Relaxed point defects in SnSi9 (I-4)

Each is one defect in a periodic cell, named by the atoms that it adds and removes. Nearby atoms may have rearranged, and its site needn't be the most stable one. Unless it was free, the lattice is the bulk crystal's, which may come from another functional.

One interstitial Si atom (Si46Sn5, charge -1, atomic moments summing to 0.3 μB), loosely relaxed in r2SCAN+rVV10:
51
Lattice="0 8.7521 -5.5434 8.7521 0 -5.5434 -4.3761 -4.3761 -8.315" pbc="T T T"
Si 1.68 3.419 -16.671
Si 4.435 -0.054 -15.257
Si 2.487 5.152 -15.325
Si 0.952 1.81 -15.14
Si 2.715 0.84 -13.869
Si -0.866 2.629 -13.888
Sn 4.431 4.323 -13.877
Si 1.869 -0.968 -12.639
Si -1.9 0.938 -12.621
Si 3.487 2.468 -12.36
Si 0.009 4.284 -12.447
Si 5.365 6.193 -12.375
Si 4.199 -0.774 -11.992
Sn -0.002 0.02 -11.134
Si -3.503 1.684 -11.101
Si 5.329 1.659 -11.138
Si 1.761 3.462 -11.099
Si -1.653 5.173 -11.06
Si 7.107 5.245 -11.103
Si 3.538 6.992 -11.137
Si 2.503 -1.349 -10.265
Si 6.299 3.436 -9.866
Si -2.481 3.378 -9.817
Si 2.58 5.268 -9.844
Si -0.815 -1.905 -9.663
Si 4.481 0.007 -9.674
Si 0.984 1.838 -9.591
Si -0.863 6.845 -9.607
Si 7.83 6.874 -9.59
Si -2.528 -0.937 -8.412
Si 7.917 2.646 -8.353
Si 0.877 -2.798 -8.294
Si 6.162 -0.945 -8.329
Si 2.701 0.817 -8.331
Si -0.821 2.638 -8.332
Sn 4.429 4.323 -8.337
Si 0.945 6.045 -8.344
Si 1.902 -1.017 -7.109
Si -1.776 0.882 -7.09
Si 6.931 0.909 -7.084
Si 1.886 7.799 -7.076
Si 0.05 4.352 -6.952
Si -3.251 -2.592 -6.915
Si 3.468 2.502 -6.82
Sn 0.072 -0.049 -5.572
Si 5.282 1.651 -5.58
Si 1.736 3.473 -5.551
Sn 0.021 8.712 -5.558
Si 4.387 -0.045 -4.208
Si 0.972 1.828 -4.063
Si 2.701 0.847 -2.809

One interstitial Si atom (Si91Sn10, charge +2), relaxed in r2SCAN+rVV10:
101
Lattice="-8.7521 -8.7521 -5.5434 -13.1282 4.3761 -2.7717 8.7521 0 -11.0867" pbc="T T T"
Si -10.49 -3.56 -16.693
Si -3.498 -7.035 -16.643
Si -7.044 -5.255 -16.627
Si -11.274 -5.329 -15.36
Si -2.52 -5.309 -15.364
Si -6.221 -3.442 -15.374
Si -9.707 -1.895 -15.188
Si 0.921 -6.885 -15.137
Si -9.625 -6.09 -13.87
Si -0.878 -6.082 -13.865
Sn -13.13 -4.374 -13.865
Sn -4.376 -4.378 -13.853
Si -7.865 -2.695 -13.858
Si 0.863 -2.655 -13.871
Si -11.448 -0.895 -13.859
Si -8.739 -0.002 -13.873
Si -6.057 0.892 -13.853
Si -2.666 -0.873 -13.849
Si -1.854 -7.804 -12.589
Si 1.845 -0.926 -12.61
Si -1.854 0.939 -12.598
Si -17.499 -4.366 -12.465
Si -8.764 -4.392 -12.459
Si -0.005 -4.365 -12.489
Si -6.855 -0.953 -12.525
Si -5.31 -6.236 -12.353
Si -3.426 -2.522 -12.356
Si 5.329 -2.474 -12.412
Si -12.188 -2.537 -12.34
Si -5.304 2.539 -12.342
Si -3.501 -7.041 -11.094
Si -15.793 -5.251 -11.085
Si -7.042 -5.261 -11.085
Si -10.467 -3.512 -11.074
Si -1.704 -3.498 -11.077
Si -14.006 -1.707 -11.101
Si 3.486 -1.669 -11.094
Sn -0.001 0.014 -11.086
Si -3.496 1.698 -11.096
Si -7.035 3.517 -11.082
Si -5.199 -1.741 -11.023
Sn -8.743 0.006 -10.933
Si -11.274 -5.321 -9.813
Si -2.517 -5.312 -9.827
Si -6.24 -3.464 -9.806
Si -14.976 -3.445 -9.831
Si 2.495 -3.424 -9.771
Si -13.13 -0.017 -9.695
Si -4.362 0.01 -9.687
Si 4.392 0.018 -9.695
Si -7.807 -6.894 -9.57
Si -0.937 -1.846 -9.59
Si 0.944 1.86 -9.579
Si -9.714 -1.903 -9.536
Si -7.783 1.916 -9.533
Si -6.081 -7.872 -8.306
Si -9.622 -6.078 -8.327
Sn -13.131 -4.373 -8.317
Sn -4.37 -4.382 -8.313
Si -16.624 -2.68 -8.337
Si -7.874 -2.674 -8.311
Si 0.83 -2.639 -8.267
Si -11.431 -0.873 -8.289
Si -2.654 -0.874 -8.303
Si -6.07 0.887 -8.299
Si 2.665 0.879 -8.312
Si -9.632 2.681 -8.3
Si -10.607 -7.802 -7.053
Si -15.6 -0.963 -7.09
Si -6.905 -0.926 -7.062
Si -17.488 -4.395 -6.953
Si 1.87 -0.923 -7.037
Si -10.606 0.937 -7.042
Si -1.85 0.937 -7.045
Si -8.76 -4.383 -6.928
Si -14.061 -6.227 -6.808
Si -5.307 -6.235 -6.807
Si -12.188 -2.53 -6.803
Si -3.439 -2.519 -6.814
Si -5.306 2.529 -6.801
Sn -8.753 -8.746 -5.564
Si -7.05 -5.263 -5.557
Si -5.255 -1.689 -5.575
Si -3.495 1.719 -5.558
Si -10.462 -3.501 -5.535
Si -1.708 -3.492 -5.55
Si -13.996 -1.71 -5.548
Sn -8.751 0.004 -5.539
Sn 0.006 0.016 -5.54
Si -12.25 1.717 -5.548
Si -6.29 -3.406 -4.332
Si -11.264 3.442 -4.279
Si -13.115 -0.006 -4.169
Si -4.39 0.016 -4.182
Si -0.916 -1.861 -4.056
Si -9.699 -1.852 -4.044
Si -7.806 1.857 -4.041
Sn -4.383 -4.361 -2.928
Si -2.64 -0.817 -2.841
Si -6.08 0.888 -2.769
Si -9.624 2.658 -2.791
